Relaxed point defects in VMg3S4 (R-3m)

Each is one defect in a periodic cell, named by the atoms that it adds and removes. Nearby atoms may have rearranged, and its site needn't be the most stable one. Unless it was free, the lattice is the bulk crystal's, which may come from another functional.

One V vacancy (Mg72S96V23, net moment 1.5 μB), relaxed in r2SCAN+rVV10:
191
Lattice="-7.313 -6.2758 -0.0022 -21.9391 -6.2758 -0.0022 -1.8283 -1.0583 -35.6065" pbc="T T T"
V -10.962 -4.244 -35.587
V -7.32 -4.24 -35.588
S -29.249 -12.566 -34.206
S -23.767 -9.463 -34.183
S -20.117 -9.44 -34.192
S -18.285 -6.29 -34.222
S -14.624 -6.288 -34.223
S -10.971 -6.29 -34.202
S -9.141 -3.175 -34.191
S -5.479 -3.163 -34.189
V -1.829 -1.024 -32.971
V -25.572 -10.479 -32.817
V -21.963 -10.477 -32.816
V -20.129 -7.275 -32.843
V -16.454 -7.31 -32.824
V -12.778 -7.274 -32.845
V -10.988 -4.192 -32.796
V -7.294 -4.193 -32.798
S -21.951 -8.351 -31.391
S -18.29 -8.349 -31.375
S -14.618 -8.349 -31.376
S -9.141 -5.24 -31.38
S -3.646 -2.075 -31.389
S -27.414 -11.501 -31.348
S -16.455 -5.242 -31.34
S -12.808 -5.226 -31.346
Mg -29.259 -12.555 -29.86
Mg -23.768 -9.397 -29.871
Mg -20.121 -9.399 -29.865
Mg -10.963 -6.279 -29.858
Mg -9.141 -3.135 -29.868
Mg -5.474 -3.123 -29.864
Mg -18.281 -6.275 -29.837
Mg -14.627 -6.276 -29.837
S -25.593 -10.45 -28.354
S -21.941 -10.45 -28.354
S -10.969 -4.179 -28.36
S -7.313 -4.178 -28.36
S -20.114 -7.32 -28.35
S -16.454 -7.324 -28.345
S -12.795 -7.32 -28.35
S -1.828 -1.043 -28.347
Mg -27.425 -11.5 -26.851
Mg -21.94 -8.366 -26.842
Mg -18.283 -8.37 -26.844
Mg -14.625 -8.369 -26.844
Mg -16.454 -5.225 -26.845
Mg -12.796 -5.224 -26.849
Mg -9.141 -5.224 -26.849
Mg -3.655 -2.09 -26.839
S -29.252 -12.549 -25.342
S -23.767 -9.413 -25.337
S -20.11 -9.413 -25.339
S -18.283 -6.274 -25.341
S -14.625 -6.274 -25.341
S -10.969 -6.273 -25.34
S -9.141 -3.138 -25.336
S -5.485 -3.137 -25.337
Mg -25.596 -10.461 -23.833
Mg -21.939 -10.461 -23.833
Mg -20.111 -7.321 -23.834
Mg -16.454 -7.321 -23.834
Mg -12.798 -7.321 -23.834
Mg -10.969 -4.185 -23.83
Mg -7.313 -4.185 -23.83
Mg -1.828 -1.045 -23.83
S -27.424 -11.508 -22.327
S -21.939 -8.369 -22.327
S -18.282 -8.369 -22.327
S -14.626 -8.369 -22.327
S -16.454 -5.232 -22.325
S -12.798 -5.232 -22.325
S -9.141 -5.232 -22.324
S -3.657 -2.093 -22.324
Mg -29.252 -12.555 -20.821
Mg -23.767 -9.417 -20.821
Mg -20.111 -9.416 -20.82
Mg -18.282 -6.279 -20.819
Mg -14.626 -6.279 -20.819
Mg -10.97 -6.279 -20.818
Mg -9.141 -3.14 -20.818
Mg -5.485 -3.141 -20.818
S -25.596 -10.464 -19.314
S -21.939 -10.464 -19.314
S -20.111 -7.326 -19.312
S -16.454 -7.326 -19.312
S -12.798 -7.326 -19.312
S -10.97 -4.188 -19.312
S -7.313 -4.188 -19.312
S -1.828 -1.051 -19.31
Mg -27.424 -11.511 -17.808
Mg -21.939 -8.374 -17.806
Mg -18.283 -8.374 -17.806
Mg -14.626 -8.374 -17.806
Mg -16.454 -5.236 -17.806
Mg -12.798 -5.236 -17.806
Mg -9.141 -5.236 -17.805
Mg -3.656 -2.098 -17.804
S -29.252 -12.559 -16.301
S -23.767 -9.421 -16.3
S -20.111 -9.421 -16.3
S -18.283 -6.283 -16.299
S -14.626 -6.283 -16.299
S -10.97 -6.283 -16.299
S -9.141 -3.146 -16.298
S -5.485 -3.146 -16.298
Mg -25.596 -10.469 -14.793
Mg -21.939 -10.469 -14.794
Mg -20.111 -7.33 -14.793
Mg -16.454 -7.33 -14.793
Mg -12.798 -7.33 -14.793
Mg -10.97 -4.193 -14.791
Mg -7.313 -4.193 -14.791
Mg -1.828 -1.055 -14.791
S -27.424 -11.517 -13.287
S -21.939 -8.378 -13.287
S -18.283 -8.378 -13.287
S -14.626 -8.378 -13.286
S -16.454 -5.241 -13.285
S -12.798 -5.241 -13.285
S -9.142 -5.241 -13.285
S -3.656 -2.102 -13.285
Mg -29.252 -12.565 -11.781
Mg -23.767 -9.425 -11.781
Mg -20.111 -9.425 -11.781
Mg -18.283 -6.289 -11.778
Mg -14.626 -6.289 -11.777
Mg -10.97 -6.289 -11.778
Mg -9.142 -3.149 -11.779
Mg -5.484 -3.149 -11.779
S -25.595 -10.472 -10.275
S -21.939 -10.472 -10.275
S -20.111 -7.337 -10.272
S -16.455 -7.336 -10.271
S -12.797 -7.336 -10.271
S -10.97 -4.196 -10.273
S -7.313 -4.197 -10.275
S -1.828 -1.061 -10.27
Mg -27.425 -11.52 -8.772
Mg -21.939 -8.386 -8.762
Mg -18.284 -8.385 -8.763
Mg -14.626 -8.385 -8.766
Mg -16.455 -5.24 -8.767
Mg -12.797 -5.24 -8.767
Mg -9.14 -5.244 -8.77
Mg -3.655 -2.11 -8.761
S -29.252 -12.567 -7.265
S -23.767 -9.431 -7.251
S -20.111 -9.431 -7.251
S -18.286 -6.29 -7.262
S -14.626 -6.285 -7.266
S -10.967 -6.29 -7.262
S -9.139 -3.16 -7.257
S -5.487 -3.16 -7.257
Mg -20.118 -7.33 -5.754
Mg -16.453 -7.334 -5.775
Mg -12.799 -7.334 -5.775
Mg -1.822 -1.055 -5.752
Mg -25.606 -10.487 -5.748
Mg -21.94 -10.475 -5.744
Mg -10.959 -4.211 -5.746
Mg -7.313 -4.213 -5.74
S -18.273 -8.384 -4.265
S -14.626 -8.367 -4.271
S -3.667 -2.109 -4.263
S -27.434 -11.534 -4.222
S -21.939 -8.37 -4.232
S -16.463 -5.262 -4.236
S -12.79 -5.261 -4.237
S -9.13 -5.259 -4.221
V -23.787 -9.417 -2.814
V -20.092 -9.418 -2.816
V -18.303 -6.336 -2.766
V -14.627 -6.3 -2.788
V -10.951 -6.335 -2.769
V -9.118 -3.132 -2.795
V -5.508 -3.13 -2.795
V -29.252 -12.587 -2.641
S -25.602 -10.446 -1.422
S -21.939 -10.435 -1.421
S -20.11 -7.32 -1.409
S -16.457 -7.321 -1.388
S -12.796 -7.319 -1.389
S -10.964 -4.17 -1.42
S -7.314 -4.147 -1.429
S -1.831 -1.044 -1.406
V -23.76 -9.369 -0.024
V -20.118 -9.366 -0.025
V -18.307 -6.276 -0.002
V -14.626 -6.276 -0.003
V -10.945 -6.276 -0.004
